Relaxed crystal structures

CoPt2Cu (I4/mmm), relaxed in r2SCAN:
{"group": "I4/mmm", "cell": {"a": 3.853, "c": 7.271}, "sites": [["Cu", "2a", 0, 0, 0], ["Co", "2b", 0, 0, 0.5], ["Pt", "4d", 0, 0.5, 0.25]]}

TiMnCo3Sn2 (R3m), relaxed in r2SCAN:
{"group": "R3m", "cell": {"a": 4.237, "c": 20.398}, "sites": [["Sn", "3a", 0, 0, 0], ["Co", "3a", 0, 0, 0.127], ["Mn", "3a", 0, 0, 0.2529], ["Co", "3a", 0, 0, 0.3821], ["Sn", "3a", 0, 0, 0.5112], ["Co", "3a", 0, 0, 0.6378], ["Ti", "3a", 0, 0, 0.7594]]}

TiMnCo3SnSb (R3m), relaxed in r2SCAN:
{"group": "R3m", "cell": {"a": 4.215, "c": 20.274}, "sites": [["Sn", "3a", 0, 0, 0], ["Co", "3a", 0, 0, 0.1291], ["Mn", "3a", 0, 0, 0.2553], ["Co", "3a", 0, 0, 0.3826], ["Sb", "3a", 0, 0, 0.5121], ["Co", "3a", 0, 0, 0.6371], ["Ti", "3a", 0, 0, 0.7594]]}

MnCoPt2 (P4/mmm), relaxed in r2SCAN:
{"group": "P4/mmm", "cell": {"a": 3.921, "c": 3.664}, "sites": [["Co", "1a", 0, 0, 0], ["Mn", "1c", 0.5, 0.5, 0], ["Pt", "2e", 0, 0.5, 0.5]]}

MnCoRhIr (P4/mmm), relaxed in r2SCAN:
{"group": "P4/mmm", "cell": {"a": 3.892, "c": 7.008}, "sites": [["Co", "2g", 0, 0, 0.25], ["Mn", "2h", 0.5, 0.5, 0.2505], ["Ir", "2f", 0, 0.5, 0], ["Rh", "2e", 0, 0.5, 0.5]]}

MnCo2Rh3 (P4/mmm), relaxed in r2SCAN:
{"group": "P4/mmm", "cell": {"a": 3.891, "c": 10.37}, "sites": [["Co", "1a", 0, 0, 0], ["Co", "1c", 0.5, 0.5, 0], ["Co", "2g", 0, 0, 0.3315], ["Mn", "2h", 0.5, 0.5, 0.3324], ["Rh", "4i", 0, 0.5, 0.163], ["Rh", "2e", 0, 0.5, 0.5]]}

LaCoNi4 (P6/mmm), relaxed in r2SCAN:
{"group": "P6/mmm", "cell": {"a": 8.615, "c": 3.955}, "sites": [["La", "1a", 0, 0, 0], ["La", "2c", "1/3", "2/3", 0], ["Ni", "6j", 0.3343, 0, 0], ["Co", "3g", 0.5, 0, 0.5], ["Ni", "6m", 0.1691, 0.3382, 0.5]]}

ThCoNi4 (P-6m2), relaxed in r2SCAN:
{"group": "P-6m2", "cell": {"a": 4.898, "c": 3.974}, "sites": [["Th", "1a", 0, 0, 0], ["Co", "1c", "1/3", "2/3", 0], ["Ni", "1e", "2/3", "1/3", 0], ["Ni", "3k", 0.4997, 0.5003, 0.5]]}

ThCoNi4 (Amm2), relaxed in r2SCAN:
{"group": "Amm2", "cell": {"a": 3.952, "b": 4.884, "c": 8.602}, "sites": [["Th", "2a", 0, 0, 0], ["Co", "2a", 0, 0, 0.3213], ["Ni", "2a", 0, 0, 0.669], ["Ni", "2b", 0.5, 0, 0.4991], ["Ni", "4e", 0.5, 0.252, 0.2504]]}

ThCoNi4 (R-3m), relaxed in r2SCAN:
{"group": "R-3m", "cell": {"a": 8.498, "c": 11.937}, "sites": [["Th", "3a", 0, 0, 0], ["Th", "6c", 0, 0, 0.3353], ["Co", "9d", 0.5, 0, 0.5], ["Ni", "18f", 0.3344, 0, 0], ["Ni", "18h", 0.1695, 0.8305, 0.5003]]}
